Relaxed surfaces of TaBeNi6 (Fm-3m)

Miller indices refer to the conventional cell with roughly a = 7.1 Å. A slab's termination, or an adsorbate's site, needn't be the most stable one. Unless it was free, the lattice is the bulk crystal's, which may come from another functional.

A (111) slab (2 Be, 12 Ni and 2 Ta atoms), relaxed in RPBE with the first 8 atoms held:
16
Lattice="5.0949 0 0 -2.5474 4.4123 0 0 0 21.1399" pbc="T T F"
Ni 0 1.471 9.53
Be 2.547 1.471 9.53
Ni -1.274 3.677 9.53
Ni 1.274 3.677 9.53
Ni 1.274 0.735 11.61
Ni 3.821 0.735 11.61
Ta 0 2.942 11.61
Ni 2.547 2.942 11.61
Ta 0 0 7.413
Ni 2.547 0.043 7.548
Ni 1.311 2.185 7.548
Ni 3.784 2.185 7.548
Be 0 0 13.387
Ni 2.547 0.011 13.657
Ni 1.283 2.201 13.657
Ni 3.812 2.201 13.657

A (111) slab (2 Be, 12 Ni and 2 Ta atoms), relaxed in RPBE with the first 8 atoms held:
16
Lattice="5.0949 0 0 -2.5474 4.4123 0 0 0 21.1399" pbc="T T F"
Ta 0 0 6.163
Ni 2.547 0.043 6.298
Ni 1.311 2.185 6.298
Ni 3.784 2.185 6.298
Ni 0 1.471 8.28
Be 2.547 1.471 8.28
Ni -1.274 3.677 8.28
Ni 1.274 3.677 8.28
Ni 1.283 0.741 10.314
Ni 3.812 0.741 10.314
Ni 2.547 2.931 10.314
Ta 0 2.942 10.466
Be 0 0 12.099
Ni 2.547 0.024 12.432
Ni 1.295 2.194 12.432
Ni 3.8 2.194 12.432

A (111) slab (2 Be, 12 Ni and 2 Ta atoms), relaxed in RPBE with the first 8 atoms held:
16
Lattice="5.0949 0 0 -2.5474 4.4123 0 0 0 21.1399" pbc="T T F"
Ni 2.547 0.011 6.233
Ni 1.283 2.201 6.233
Ni 3.812 2.201 6.233
Be 0 0 6.503
Ni 1.274 0.735 8.28
Ni 3.821 0.735 8.28
Ta 0 2.942 8.28
Ni 2.547 2.942 8.28
Be 2.547 1.471 10.308
Ni 0 1.451 10.375
Ni -1.291 3.687 10.375
Ni 1.291 3.687 10.375
Ni 2.547 0.045 12.341
Ni 1.313 2.184 12.341
Ni 3.782 2.184 12.341
Ta 0 0 12.5

A (111) slab with H added as an adsorbate (2 Be, 1 H, 12 Ni and 2 Ta atoms), relaxed in RPBE with the first 8 atoms held:
17
Lattice="5.0949 0 0 -2.5474 4.4123 0 0 0 21.1399" pbc="T T F"
Ta 0 0 6.163
Ni 2.547 0.043 6.298
Ni 1.311 2.185 6.298
Ni 3.784 2.185 6.298
Ni 0 1.471 8.28
Be 2.547 1.471 8.28
Ni -1.274 3.677 8.28
Ni 1.274 3.677 8.28
Ni 1.287 0.743 10.322
Ni 3.807 0.743 10.321
Ni 2.547 2.925 10.321
Ta 0 2.941 10.453
Be 2.545 4.411 12.089
Ni -1.268 2.209 12.466
Ni 1.268 2.209 12.466
Ni 0 4.406 12.466
H 0 2.942 13.396

A (111) slab with H added as an adsorbate (2 Be, 1 H, 12 Ni and 2 Ta atoms), relaxed in RPBE with the first 8 atoms held:
17
Lattice="5.0949 0 0 -2.5474 4.4123 0 0 0 21.1399" pbc="T T F"
Ni 2.547 0.011 6.233
Ni 1.283 2.201 6.233
Ni 3.812 2.201 6.233
Be 0 0 6.503
Ni 1.274 0.735 8.28
Ni 3.821 0.735 8.28
Ta 0 2.942 8.28
Ni 2.547 2.942 8.28
Be 2.547 1.471 10.266
Ni 0 1.454 10.388
Ni -1.289 3.685 10.388
Ni 1.289 3.685 10.388
Ni 2.547 0.033 12.387
Ni 1.302 2.19 12.387
Ni 3.793 2.19 12.387
Ta 0 0 12.457
H 2.547 1.471 13.335

A (111) slab with H added as an adsorbate (2 Be, 1 H, 12 Ni and 2 Ta atoms), relaxed in RPBE with the first 8 atoms held:
17
Lattice="5.0949 0 0 -2.5474 4.4123 0 0 0 21.1399" pbc="T T F"
Ni 2.547 0.011 6.233
Ni 1.283 2.201 6.233
Ni 3.812 2.201 6.233
Be 0 0 6.503
Ni 1.274 0.735 8.28
Ni 3.821 0.735 8.28
Ta 0 2.942 8.28
Ni 2.547 2.942 8.28
Be 2.54 1.463 10.281
Ni 0.006 1.45 10.38
Ni -1.289 3.693 10.38
Ni 1.286 3.684 10.401
Ni 3.791 2.19 12.324
Ni 2.564 0.038 12.385
Ni 1.313 2.203 12.386
Ta 0 0.001 12.471
H 1.658 0.957 13.463

A (111) slab with N added as an adsorbate (2 Be, 1 N, 12 Ni and 2 Ta atoms), relaxed in RPBE with the first 8 atoms held:
17
Lattice="5.0949 0 0 -2.5474 4.4123 0 0 0 21.1399" pbc="T T F"
Ni 2.547 0.011 6.233
Ni 1.283 2.201 6.233
Ni 3.812 2.201 6.233
Be 0 0 6.503
Ni 1.274 0.735 8.28
Ni 3.821 0.735 8.28
Ta 0 2.942 8.28
Ni 2.547 2.942 8.28
Be 2.511 1.449 10.293
Ni 0.003 1.431 10.362
Ni -1.307 3.699 10.362
Ni 1.28 3.681 10.385
Ni 3.727 2.152 12.225
Ni 1.238 2.195 12.394
Ni -0.027 4.388 12.394
Ta 2.474 4.37 12.64
N 1.371 0.792 13.606

A (111) slab with N added as an adsorbate (2 Be, 1 N, 12 Ni and 2 Ta atoms), relaxed in RPBE with the first 8 atoms held:
17
Lattice="5.0949 0 0 -2.5474 4.4123 0 0 0 21.1399" pbc="T T F"
Ni 2.547 0.011 6.233
Ni 1.283 2.201 6.233
Ni 3.812 2.201 6.233
Be 0 0 6.503
Ni 1.274 0.735 8.28
Ni 3.821 0.735 8.28
Ta 0 2.942 8.28
Ni 2.547 2.942 8.28
Be 2.547 1.547 10.239
Ni 0 1.452 10.405
Ni -1.31 3.689 10.361
Ni 1.31 3.689 10.361
Ni 2.547 0.223 12.176
Ni -1.293 2.345 12.431
Ni 1.293 2.345 12.431
Ta 0 0.079 12.642
N 0 1.749 13.612

A (111) slab with N added as an adsorbate (2 Be, 1 N, 12 Ni and 2 Ta atoms), relaxed in RPBE with the first 8 atoms held:
17
Lattice="5.0949 0 0 -2.5474 4.4123 0 0 0 21.1399" pbc="T T F"
Ta 0 0 6.163
Ni 2.547 0.043 6.298
Ni 1.311 2.185 6.298
Ni 3.784 2.185 6.298
Ni 0 1.471 8.28
Be 2.547 1.471 8.28
Ni -1.274 3.677 8.28
Ni 1.274 3.677 8.28
Ni 1.29 0.745 10.356
Ni 3.804 0.745 10.356
Ta 0 2.942 10.361
Ni 2.547 2.922 10.356
Be 0 0 12.051
Ni 2.547 0.027 12.509
Ni 1.297 2.192 12.509
Ni 3.797 2.192 12.509
N 0 2.942 13.469
